Relaxed surfaces of BaTiTeO6 (P-31c)

Miller indices refer to the conventional cell with roughly a = 5.2 Å, c = 11.5 Å. A slab's termination, or an adsorbate's site, needn't be the most stable one. Unless it was free, the lattice is the bulk crystal's, which may come from another functional.

A (10-12) slab (6 Ba, 36 O, 6 Te and 6 Ti atoms), relaxed in r2SCAN:
54
Lattice="5.2329 0 0 0 14.6376 0 0 0 25.1613" pbc="T T F"
O 2.975 7.564 7.728
O 0.463 0.283 8.026
O 4.216 5.004 7.997
O 1.607 12.197 8.026
O 1.69 4.398 8.582
Te 2.724 6.019 8.644
Ti 0.141 13.358 8.652
O 4.241 11.527 8.77
Ba 2.558 1.594 9.014
Ba 5.183 9.088 9.067
O 3.61 13.862 9.389
O 1.136 6.616 9.538
Ti 0.071 4.908 9.566
Te 2.669 12.187 9.592
O 4.654 3.147 10.076
O 2.052 10.407 10.124
O 3.786 6.111 10.195
O 1.147 13.258 10.251
O 1.559 2.026 11.447
O 0.636 4.77 11.459
O 3.228 12.103 11.467
O 4.259 9.341 11.552
Te 5.22 3.03 11.947
Ti 2.63 10.363 12.015
O 4.209 1.408 12.207
O 1.577 8.697 12.355
Ba 2.616 6.219 12.581
Ba 0 13.538 12.581
O 3.656 3.741 12.806
O 1.024 11.031 12.954
Ti 2.603 2.076 13.146
Te 0.013 9.409 13.214
O 0.973 3.098 13.61
O 2.005 0.336 13.694
O 4.597 7.668 13.702
O 3.674 10.412 13.714
O 4.086 13.818 14.91
O 3.181 2.031 15.037
O 1.447 6.328 14.967
O 0.579 9.292 15.085
Te 2.564 0.252 15.569
O 4.097 5.822 15.623
Ti 5.162 7.531 15.595
O 1.623 13.215 15.773
Ba 0.05 3.351 16.095
Ba 2.675 10.845 16.148
O 0.992 0.912 16.392
Te 2.509 6.42 16.517
Ti 5.092 13.718 16.51
O 3.543 8.04 16.579
O 3.626 0.242 17.135
O 4.77 12.156 17.135
O 1.017 7.434 17.164
O 2.258 4.875 17.434

A (11-26) slab (14 Ba, 84 O, 14 Te and 14 Ti atoms), relaxed in r2SCAN:
126
Lattice="9.0636 0 0 0 19.4566 0 0 0 26.6196" pbc="T T F"
O 4.624 6.028 7.879
O 8.974 16.064 7.9
Ba 9.05 18.675 8.035
O 2.411 17.097 8.431
O 6.667 17.187 8.405
O 7.131 7.158 8.454
O 1.81 7.128 8.553
O 6.381 14.195 8.617
O 6.981 4.209 8.893
O 2.235 4.195 9.011
Ti 3.03 5.726 9.03
O 2.427 14.026 9.043
Te 7.504 15.541 9.012
Te 6.033 5.752 9.105
Ti 1.473 15.416 9.102
O 4.42 18.956 9.538
Ba 4.384 2.433 9.633
O 0.088 9.159 9.595
Ba 0.193 11.83 9.615
O 7.334 19.343 9.848
O 2.771 9.482 9.912
O 6.368 9.565 9.902
O 8.917 14.548 9.859
O 1.675 19.257 9.855
O 4.599 4.961 10.121
Ti 7.589 8.121 10.072
Te 2.949 17.819 10.126
Ti 5.954 17.899 10.096
Te 1.551 8.028 10.218
O 4.453 16.702 10.534
O 7.059 16.282 10.687
O 1.771 16.374 10.721
Ba 0.046 4.319 10.828
O 6.537 6.529 10.763
O 2.744 6.607 10.758
O 0.047 6.994 10.796
Ba 4.517 13.913 10.948
O 9.01 1.605 11.207
O 4.646 11.309 11.237
O 6.259 1.934 11.435
O 7.383 11.632 11.445
O 2.697 1.946 11.495
O 1.875 11.685 11.477
Te 7.522 0.501 11.693
Ti 3.104 10.124 11.691
Te 6.115 10.173 11.71
Ti 1.451 0.423 11.785
O 2.811 18.508 11.923
O 6.213 18.555 11.888
O 1.758 8.747 12.026
O 7.354 8.747 11.991
O 4.629 9.044 12.24
O 8.974 18.777 12.19
Ba 4.586 6.354 12.588
Ba 9.023 16.021 12.686
O 4.447 3.635 12.799
O 0.126 13.357 12.789
O 1.704 3.975 13.032
O 2.846 13.71 13.039
O 7.276 4.008 13.095
O 6.367 13.737 13.073
Te 2.962 2.525 13.31
Ti 6 2.525 13.31
Te 1.627 12.253 13.31
Ti 7.631 12.253 13.31
O 7.276 1.042 13.524
O 6.367 10.769 13.546
O 1.704 1.075 13.587
O 2.846 10.796 13.58
O 4.447 1.415 13.821
O 0.126 11.149 13.83
Ba 9.023 8.485 13.933
Ba 4.586 18.152 14.032
O 8.974 5.729 14.429
O 4.629 15.462 14.38
O 1.758 15.759 14.594
O 7.354 15.759 14.629
O 2.811 5.998 14.697
O 6.213 5.951 14.731
Ti 1.451 4.627 14.835
Te 7.522 4.549 14.927
Te 6.115 14.333 14.91
Ti 3.104 14.382 14.928
O 2.697 3.104 15.125
O 1.875 12.821 15.142
O 6.259 3.116 15.185
O 7.383 12.874 15.174
O 9.01 3.444 15.412
O 4.646 13.197 15.383
Ba 4.517 10.593 15.672
Ba 0.046 0.73 15.792
O 0.047 17.512 15.824
O 1.771 8.132 15.898
O 7.059 8.224 15.932
O 2.744 17.899 15.862
O 6.537 17.977 15.857
O 4.453 7.804 16.085
Te 1.551 16.478 16.401
O 4.599 0.088 16.498
Ti 5.954 6.607 16.524
Te 2.949 6.687 16.493
Ti 7.589 16.385 16.548
O 6.368 14.941 16.717
O 2.771 15.024 16.708
O 1.675 5.249 16.764
O 7.334 5.163 16.771
O 8.917 9.958 16.761
Ba 4.384 2.616 16.986
Ba 0.193 12.676 17.004
O 0.088 15.347 17.025
O 4.42 5.55 17.081
Ti 1.473 9.09 17.517
Te 6.033 18.754 17.515
O 2.235 0.854 17.609
Te 7.504 8.965 17.608
O 2.427 10.48 17.577
Ti 3.03 18.78 17.589
O 6.981 0.84 17.727
O 6.381 10.311 18.003
O 1.81 17.378 18.066
O 6.667 7.319 18.214
O 2.411 7.409 18.189
O 7.131 17.348 18.165
Ba 9.05 5.831 18.585
O 8.974 8.442 18.72
O 4.624 18.478 18.74

A (2-1-12) slab (10 Ba, 60 O, 10 Te and 10 Ti atoms), relaxed in r2SCAN:
90
Lattice="9.0636 0 0 0 12.629 0 0 0 28.135" pbc="T T F"
O 7.287 0.138 7.949
O 1.881 12.43 7.948
Ba 0.154 10.534 8.283
O 6.738 8.13 8.381
O 9.029 6.385 8.469
O 2.072 8.479 8.504
O 4.623 11.724 8.479
Ti 3.039 0.032 9.154
Te 6.046 0.129 9.26
Te 7.59 7.011 9.529
Ti 1.452 7.22 9.476
O 4.625 1.315 9.655
Ba 4.545 9.285 10.051
O 7.25 5.284 10.22
O 6.451 11.244 10.333
O 1.694 5.317 10.355
O 8.986 8.053 10.35
O 2.763 11.243 10.404
O 1.921 0.976 10.612
Ba 0.063 3.129 10.603
O 7.104 1.014 10.659
O 4.476 5.114 10.73
O 0.06 11.339 10.707
O 2.793 7.486 10.891
O 6.397 7.497 10.986
Te 2.966 5.754 11.718
Te 1.557 12.044 11.689
Ti 7.574 12.065 11.749
Ti 5.939 5.782 11.784
O 0.061 0.293 12.569
Ba 4.536 2.043 12.583
O 2.701 4.043 12.606
O 6.313 4.059 12.652
O 1.68 10.43 12.725
O 4.447 6.383 12.842
O 7.359 10.415 12.76
Ba 9.033 8.33 13.001
O 4.563 10.209 13.028
O 2.793 12.614 13.047
O 9.013 3.889 13.051
O 1.733 6.276 13.114
O 6.271 12.593 13.116
O 7.295 6.265 13.184
Ti 1.497 4.593 14.068
Te 7.526 4.593 14.068
Ti 3.041 10.908 14.068
Te 6.023 10.908 14.068
O 1.733 2.91 15.021
O 7.295 2.921 14.951
O 6.271 9.223 15.019
Ba 9.033 0.856 15.134
O 9.013 5.297 15.084
O 2.793 9.201 15.088
O 4.563 11.607 15.107
O 4.447 2.804 15.293
O 1.68 11.386 15.41
O 7.359 11.401 15.375
O 2.701 5.143 15.529
O 6.313 5.127 15.483
Ba 4.536 7.144 15.552
O 0.061 8.894 15.566
Te 2.966 3.433 16.417
Ti 5.939 3.404 16.351
Te 1.557 9.772 16.446
Ti 7.574 9.751 16.386
O 6.397 1.69 17.149
O 2.793 1.701 17.244
O 4.476 4.072 17.405
O 0.06 10.477 17.428
Ba 0.063 6.057 17.533
O 1.921 8.211 17.523
O 7.104 8.172 17.476
O 2.763 10.572 17.731
O 8.986 1.133 17.785
O 1.694 3.87 17.78
O 6.451 10.571 17.802
O 7.25 3.903 17.915
Ba 4.545 12.531 18.084
O 4.625 7.871 18.48
Te 7.59 2.175 18.606
Ti 1.452 1.966 18.659
Te 6.046 9.058 18.875
Ti 3.039 9.154 18.981
O 2.072 0.707 19.631
O 9.029 2.801 19.666
O 4.623 10.092 19.656
O 6.738 1.056 19.754
Ba 0.154 11.281 19.852
O 7.287 9.049 20.186
O 1.881 9.385 20.187

A (21-32) slab (14 Ba, 84 O, 14 Te and 14 Ti atoms), relaxed in r2SCAN:
126
Lattice="12.629 0 0 -4.3365 13.1483 0 0 0 27.9961" pbc="T T F"
O 7.361 6.655 7.87
O 3.005 0.042 8.206
O 9.204 1.711 8.734
O 10.222 5.05 8.707
O 1.109 8.256 8.668
O 1.968 11.539 8.848
Te 8.592 5.992 9.018
Ti 0.007 12.578 9.036
O -0.373 10.676 9.242
Ba 1.11 1.494 9.265
O 6.589 11.411 9.321
O 5.461 1.044 9.364
Ti 9.595 3.193 9.417
O 7.933 4.244 9.37
O 9.649 7.57 9.367
Ba 5.352 7.87 9.435
O 1.992 4.443 9.52
Te 1.341 9.871 9.451
O 11.494 2.798 10.116
O 3.166 9.47 10.147
Ba 3.976 12.959 10.326
Ba -0.024 6.227 10.353
Ti 3.3 4.191 10.605
Te 7.722 10.936 10.648
O 3.008 2.271 10.716
O 7.834 6.548 10.702
O 4.228 5.997 10.822
O 7.144 9.11 10.763
O -3.221 10.069 10.8
O 5.177 3.396 10.905
O -3.996 12.62 10.891
O -0.343 12.924 10.9
Ti 8.953 8.165 11.033
Te 4.792 1.542 11.07
O 9.306 3.057 11.313
O 0.95 9.637 11.291
O 6.485 1.108 11.908
O -2.062 7.585 11.914
O 10.557 0.768 12.041
Te 11.054 2.635 11.979
Ti 2.724 9.242 12.035
O 2.018 7.34 12.075
O -0.891 4.404 12.325
Ba 7.261 4.392 12.28
O 2.681 4.708 12.32
O 7 11.346 12.331
O 0.141 1.804 12.436
Ba -1.086 10.972 12.414
O 3.398 11.034 12.441
O 4.33 8.199 12.471
Te 3.59 6.4 12.6
Ti 7.89 13.114 12.675
O 8.378 8.074 12.936
O 4.274 1.488 12.951
O 5.203 5.712 13.42
O -3.088 12.395 13.534
O 9.383 5.603 13.706
O 1.008 12.165 13.741
Ti 5.898 0.916 13.804
O 10.39 2.895 13.763
Te 9.97 7.424 13.776
O 1.954 9.57 13.814
Ba 2.168 2.798 13.998
Ba 6.315 9.372 13.998
O 6.576 2.701 14.233
Ti 11.068 4.679 14.192
O -1.954 9.174 14.182
Te 2.659 11.319 14.22
O -1.008 6.579 14.255
O 3.246 13.141 14.29
O 3.088 6.349 14.462
O 7.426 13.032 14.576
O 0.063 4.108 15.045
O 4.251 10.669 15.06
Ti 4.739 5.63 15.322
Te -3.59 12.344 15.396
O 8.299 10.545 15.525
O 4.196 3.791 15.561
O 9.231 7.709 15.555
Ba 1.086 7.772 15.582
O 1.656 0.887 15.676
O 5.228 1.192 15.671
Ba 9.704 1.204 15.716
O 5.629 7.398 15.665
O -2.018 11.404 15.921
Te 5.912 2.96 16.017
O 6.408 4.827 15.956
Ti -2.724 9.502 15.961
O 10.481 4.487 16.088
O 2.062 11.159 16.082
O 7.66 2.539 16.683
O -0.95 9.107 16.705
Te -0.455 4.054 16.926
Ti 3.676 10.579 16.963
O 11.788 2.2 17.092
O 0.343 5.82 17.096
O 3.996 6.123 17.105
O 3.221 8.675 17.196
O 5.486 9.634 17.233
O 8.401 12.747 17.174
O 1.328 3.325 17.28
Te 4.907 7.807 17.348
O 4.795 12.196 17.294
Ti 1.037 1.405 17.391
Ba 0.024 12.517 17.643
Ba 8.653 5.785 17.67
O 9.463 9.273 17.849
O 5.471 2.798 17.88
O 2.344 1.152 18.476
Te -1.341 8.872 18.545
O 9.032 1.352 18.626
Ti 7.371 2.402 18.579
O -1.124 4.551 18.632
Ba 7.277 10.874 18.561
O 2.98 11.174 18.629
Ba 3.227 4.102 18.732
O 6.04 7.333 18.675
O 0.373 8.068 18.754
Ti -0.007 6.166 18.96
Te 4.037 12.752 18.978
O -1.968 7.205 19.148
O 6.744 0.545 19.289
O 7.762 3.884 19.262
O -1.109 10.487 19.328
O 1.332 5.554 19.79
O 5.268 12.089 20.126

A (11-22) slab (10 Ba, 60 O, 10 Te and 10 Ti atoms), relaxed in r2SCAN:
90
Lattice="9.0636 0 0 0 12.629 0 0 0 27.7063" pbc="T T F"
O 1.781 9.024 8.266
O 2.506 2.335 8.364
Ba 8.925 0.088 8.464
O 6.763 1.975 8.593
O 7.198 8.603 8.612
O 0.043 4.471 8.707
O 4.476 10.994 8.738
Te 3.039 9.875 9.241
Ti 7.537 3.325 9.336
Ti 6.028 9.59 9.301
Te 1.516 3.473 9.371
O 4.409 8.556 9.392
O 6.375 4.843 9.583
O 2.518 5.074 9.605
O 7.165 11.287 9.592
O 1.954 11.493 9.595
O 0.107 2.211 9.744
Ba 0.037 7.332 9.956
Ba 4.553 1.07 10.085
O 2.623 9.594 11.071
O 2.008 3.202 11.173
O 7.259 3.223 11.234
O 6.285 9.582 11.205
O 4.573 3.546 11.381
O 9.02 9.854 11.352
O 8.987 12.318 11.4
Te 6.074 4.74 11.468
Ti 3.068 4.882 11.468
Te 7.508 11.04 11.474
Ti 1.486 11.148 11.479
O 4.608 6.004 11.553
O 7.364 6.117 11.863
O 6.258 12.45 11.893
O 1.713 6.227 11.956
O 2.821 12.532 11.963
Ba 0.062 2.151 12.716
Ba 4.459 8.419 12.721
O 2.756 4.512 13.385
O 6.26 4.488 13.384
O 1.763 10.829 13.38
O 7.362 10.805 13.376
O 0.014 4.627 13.766
O 4.522 10.94 13.768
O 4.522 0.795 13.938
Te 1.477 5.868 13.853
Ti 7.541 5.868 13.853
O 0.014 7.108 13.941
Te 3.058 12.182 13.853
Ti 6.05 12.182 13.853
O 1.763 0.906 14.327
O 7.362 0.93 14.33
O 2.756 7.223 14.321
O 6.26 7.247 14.323
Ba 4.459 3.316 14.985
Ba 0.062 9.584 14.99
O 1.713 5.508 15.75
O 2.821 11.833 15.743
O 7.364 5.618 15.843
O 6.258 11.915 15.813
Ti 1.486 0.588 16.227
Te 7.508 0.695 16.233
O 4.608 5.731 16.153
Ti 3.068 6.853 16.238
Te 6.074 6.995 16.239
O 4.573 8.189 16.326
O 8.987 12.046 16.306
O 9.02 1.881 16.355
O 6.285 2.153 16.501
O 2.008 8.533 16.534
O 7.259 8.512 16.473
O 2.623 2.141 16.635
Ba 4.553 10.665 17.622
Ba 0.037 4.403 17.751
O 0.107 9.524 17.962
O 1.954 0.242 18.112
O 7.165 0.448 18.114
O 2.518 6.661 18.102
O 6.375 6.893 18.123
O 4.409 3.179 18.314
Te 1.516 8.262 18.336
Ti 6.028 2.145 18.405
Ti 7.537 8.41 18.37
Te 3.039 1.86 18.466
O 4.476 0.741 18.969
O 0.043 7.264 18.999
O 7.198 3.132 19.094
O 6.763 9.76 19.113
Ba 8.925 11.647 19.243
O 2.506 9.4 19.343
O 1.781 2.711 19.44

A (11-20) slab (8 Ba, 48 O, 8 Te and 8 Ti atoms), relaxed in r2SCAN with the first 28 atoms held:
72
Lattice="9.0636 0 0 0 11.4939 0 0 0 25.7403" pbc="T T F"
O 0.026 1.779 10.991
O 9.038 7.526 10.991
Ba 4.532 0 11.562
Te 1.511 2.873 11.562
Ti 7.553 2.873 11.562
Ba 4.532 5.747 11.562
Ti 1.511 8.62 11.562
Te 7.553 8.62 11.562
O 0.026 3.968 12.133
O 9.038 9.715 12.133
O 2.747 3.968 12.562
O 6.29 3.968 12.607
O 2.773 9.715 12.607
O 6.317 9.715 12.562
O 1.759 1.779 13.133
O 7.305 7.526 13.133
O 7.279 1.779 13.178
O 1.785 7.526 13.178
O 4.558 1.779 13.608
O 4.506 7.526 13.608
Ba 0 0 14.178
Ti 3.021 2.873 14.178
Te 6.042 2.873 14.178
Ba 0 5.747 14.178
Te 3.021 8.62 14.178
Ti 6.042 8.62 14.178
O 4.558 3.968 14.749
O 4.506 9.715 14.749
O 7.223 2.049 7.809
O 1.841 7.795 7.809
O 1.823 1.738 7.974
O 7.24 7.485 7.974
O 4.567 1.338 8.726
O 4.497 7.085 8.726
Ba 9.052 0.125 8.971
Ti 2.982 2.439 8.975
Te 5.992 2.581 9.019
O 4.59 3.838 8.989
Ba 0.011 5.871 8.971
Ti 6.081 8.186 8.975
Te 3.072 8.328 9.019
O 4.474 9.585 8.989
O 1.8 3.857 9.944
O 7.14 3.891 9.949
O 1.923 9.638 9.949
O 7.264 9.604 9.944
O 6.43 1.588 10.592
O 2.633 7.335 10.592
O 2.728 1.652 10.699
O 6.336 7.399 10.699
O 7.26 4.095 15.042
O 1.804 9.842 15.042
O 1.898 4.158 15.148
O 7.165 9.905 15.148
O 2.608 1.856 15.792
O 6.332 1.89 15.796
O 2.732 7.637 15.796
O 6.455 7.603 15.792
Te 1.46 3.166 16.721
Te 7.604 8.913 16.721
O 0.058 1.909 16.751
Ti 7.514 3.308 16.765
Ba 4.521 5.622 16.769
O 9.005 7.656 16.751
Ti 1.55 9.055 16.765
Ba 4.543 11.369 16.769
O 0.035 4.409 17.014
O 9.029 10.156 17.014
O 6.355 4.009 17.767
O 2.708 9.756 17.767
O 2.691 3.698 17.931
O 6.372 9.445 17.931

A (0001) slab (4 Ba, 24 O, 4 Te and 4 Ti atoms), relaxed in r2SCAN:
36
Lattice="5.2329 0 0 0 9.0636 0 0 0 27.2939" pbc="T T F"
Ba 0.103 8.923 8.374
O 1.635 2.65 9.597
O 1.461 6.498 9.642
O 2.133 0.025 9.691
O 4.251 1.665 9.681
O 4.669 4.565 9.653
O 4.16 7.301 9.739
Ti 0.071 3.071 10.616
Te 2.661 1.539 10.794
Te 5.201 6.03 10.759
Ti 2.556 7.522 10.902
O 3.706 2.761 11.815
O 0.638 4.572 11.806
O 3.161 0.029 11.91
O 1.117 1.848 11.885
O 3.604 6.208 11.854
O 0.918 7.289 11.918
Ba 2.574 4.392 13.628
Ba 0.042 0.14 13.666
O 1.499 2.684 15.409
O 4.689 4.503 15.383
O 1.698 6.307 15.376
O 4.245 7.387 15.44
O 4.143 1.77 15.479
O 1.979 9.024 15.488
Ti 0.06 6.073 16.391
Te 5.189 2.993 16.5
Te 2.649 7.565 16.535
Ti 2.545 1.461 16.678
O 3.598 2.867 17.613
O 0.484 4.507 17.603
O 3.69 6.295 17.555
O 3.18 9.031 17.641
O 0.981 1.882 17.697
O 1.155 7.097 17.652
Ba 2.514 4.672 18.92

A (22-41) slab (16 Ba, 96 O, 16 Te and 16 Ti atoms), relaxed in r2SCAN with the first 61 atoms held:
144
Lattice="9.0636 0 0 -4.5318 23.1362 0 0 0 27.3787" pbc="T T F"
O 4.558 2.295 11.621
O -1.785 16.067 11.635
Ba 0 6.302 11.74
O 1.759 16.073 11.68
O -2.747 19.672 11.844
O 2.773 19.667 11.799
O 4.506 10.309 11.858
Ti 3.021 3.447 12.065
Te 6.042 3.447 12.065
O -1.759 10.363 12.33
O 1.785 10.357 12.285
O -0.026 19.721 12.271
Ba 0 0.592 12.39
O 6.29 13.957 12.449
O 4.558 4.599 12.508
O 2.747 13.962 12.494
Te -1.511 20.873 12.714
Ti 1.511 20.873 12.714
O 7.279 4.647 12.935
O 0.026 14.011 12.921
O 1.759 4.652 12.98
Ba 4.532 18.018 13.039
O 2.773 8.247 13.099
O 6.317 8.252 13.144
O -0.026 22.025 13.158
Ti -1.511 15.163 13.364
Te 1.511 15.163 13.364
O -0.026 8.301 13.571
O -2.747 22.073 13.585
O 2.773 22.079 13.63
O 6.29 2.537 13.749
Ba 4.532 12.308 13.689
O 2.747 2.542 13.794
O 0.026 16.315 13.808
Te -1.511 9.453 14.014
Ti 1.511 9.453 14.014
O 0.026 2.591 14.221
O 2.747 16.363 14.234
Ba 4.532 6.598 14.339
O -2.773 16.368 14.279
O -1.759 19.963 14.399
O 1.785 19.968 14.444
O -0.026 10.605 14.458
Te 1.511 3.743 14.664
Ti 7.553 3.743 14.664
O 2.773 10.658 14.929
O 6.317 10.653 14.884
O 4.506 20.017 14.871
Ba 4.532 0.888 14.989
O 1.759 14.253 15.049
O 0.026 4.895 15.108
O -1.785 14.258 15.094
Ti -3.021 21.169 15.314
Te 3.021 21.169 15.314
O 2.747 4.943 15.534
O 4.558 14.307 15.521
O 6.29 4.948 15.579
Ba 0 18.314 15.639
O 1.785 8.548 15.744
O 7.305 8.543 15.699
O 4.506 22.321 15.757
O 6.487 9.004 7.491
O 2.742 7.748 7.97
O 2.572 3.079 8.163
O -0.092 7.71 8.419
O 6.298 1.984 8.616
Ti 1.568 8.564 8.856
Te -1.418 9.016 8.865
Ba 4.6 11.589 8.897
O 0.067 10.167 8.98
O 1.834 19.946 9.014
O 0.05 1.912 9.115
O -1.75 19.522 9.188
Ba 4.294 5.969 9.26
Ti 7.458 2.82 9.505
Te 1.397 3.206 9.517
O -1.964 14.121 9.531
O -0.067 4.376 9.647
O 2.758 10.025 9.722
O 1.954 13.813 9.74
O 4.526 19.31 9.772
Ba 4.668 0.334 9.935
O 6.553 10.307 9.887
Ti -2.927 20.337 10.086
O 4.508 21.801 10.129
Te 3.112 20.537 10.153
O 6.253 4.276 10.349
O 7.157 7.937 10.372
Ba -0.004 17.96 10.419
O 2.526 4.513 10.495
O 4.572 13.569 10.466
O 1.767 7.892 10.628
Ti 2.947 14.705 10.784
Te 6.024 14.822 10.812
O 4.604 16.053 10.759
O 4.49 8.031 10.914
O 1.904 2.163 11.046
Ba 0.067 12.122 11.005
O -1.729 21.755 11.001
O 1.919 21.853 11.028
O 7.266 2.157 11.284
Te 3.006 9.154 11.428
Ti 6.052 9.178 11.452
Te -3.008 15.447 15.997
Ti 3.022 15.38 16.003
O 1.79 22.468 16.021
O -1.883 22.546 16.112
O 7.181 2.773 16.319
O 1.747 2.847 16.352
O 4.433 8.513 16.537
O 4.564 16.571 16.452
Te 3.063 9.811 16.598
Ti 6.106 9.955 16.642
O -1.822 16.815 16.659
O 1.958 16.893 16.767
Ba -0.097 12.62 16.923
Ba 0.049 6.732 17.001
O 4.516 10.995 16.959
O -2.611 20.346 17.008
O 2.725 20.373 17.021
O 4.574 2.808 17.199
Te 5.971 4.064 17.226
Ti 2.943 4.266 17.295
Ba -0.008 1.047 17.616
O 4.549 5.285 17.613
O -1.788 10.689 17.602
O 2.422 14.619 17.624
O -2.558 14.659 17.654
O 1.839 10.4 17.788
Te -1.463 21.741 17.798
Ti 1.539 21.875 17.832
O -0.067 20.491 17.965
O -0.038 23.002 17.961
O 1.759 5.071 18.184
Ba 4.454 18.409 18.282
O 7.244 4.644 18.369
Te 1.438 16.091 18.432
Ti -1.57 16.205 18.481
O 0.018 17.355 18.494
O 0.037 14.852 18.768
O 2.687 22.685 18.758
O -2.697 22.416 18.93
O -2.71 17.058 19.379
O 2.647 16.771 19.582

A (10-10) slab (6 Ba, 36 O, 6 Te and 6 Ti atoms), relaxed in r2SCAN:
54
Lattice="5.2329 0 0 0 11.4939 0 0 0 29.4477" pbc="T T F"
O 4.9 7.619 7.846
O 0.467 4.047 8.025
Ba 2.506 5.655 8.156
Ti 0.149 3.2 9.495
Te 5.106 8.287 9.52
O 3.613 9.476 9.603
O 1.615 1.919 9.713
O 3.616 4.061 9.751
O 1.462 7.273 9.88
O 0.911 9.604 10.449
O 4.253 1.865 10.691
O 4.053 7.269 10.697
O 1.154 4.132 10.794
Ti 2.536 8.616 10.928
Te 2.677 2.875 10.956
Ba 0.009 0.059 12.315
O 3.184 9.699 12.389
O 2.067 1.802 12.456
O 3.232 3.967 12.475
O 1.982 7.568 12.504
Ba 0.03 5.725 12.592
Ti 2.654 2.905 13.983
Te 2.635 8.644 13.95
O 4.271 1.814 14.233
O 4.204 7.561 14.182
O 1.082 9.756 14.184
O 1.051 4.016 14.322
O 3.667 9.763 15.126
O 1.654 7.561 15.214
O 1.588 1.814 15.265
O 3.698 4.009 15.264
Te 0.019 2.897 15.498
Ti 0.037 8.652 15.465
O 4.599 1.821 16.944
Ba 2.647 11.472 16.856
O 4.683 7.549 16.991
O 0.616 9.714 16.973
O 0.567 3.952 17.059
Ba 2.625 5.806 17.132
Ti 5.152 2.869 18.52
Te 0.061 8.622 18.492
O 3.77 9.879 18.654
O 1.436 1.522 18.751
O 1.636 7.612 18.756
O 3.528 3.857 18.998
O 4.078 1.526 19.568
O 4.232 7.666 19.734
O 1 9.808 19.697
O 0.997 3.729 19.845
Te 2.49 2.54 19.927
Ti 2.765 8.947 19.952
Ba 5.122 11.402 21.292
O 3.084 9.793 21.422
O 2.283 1.872 21.602
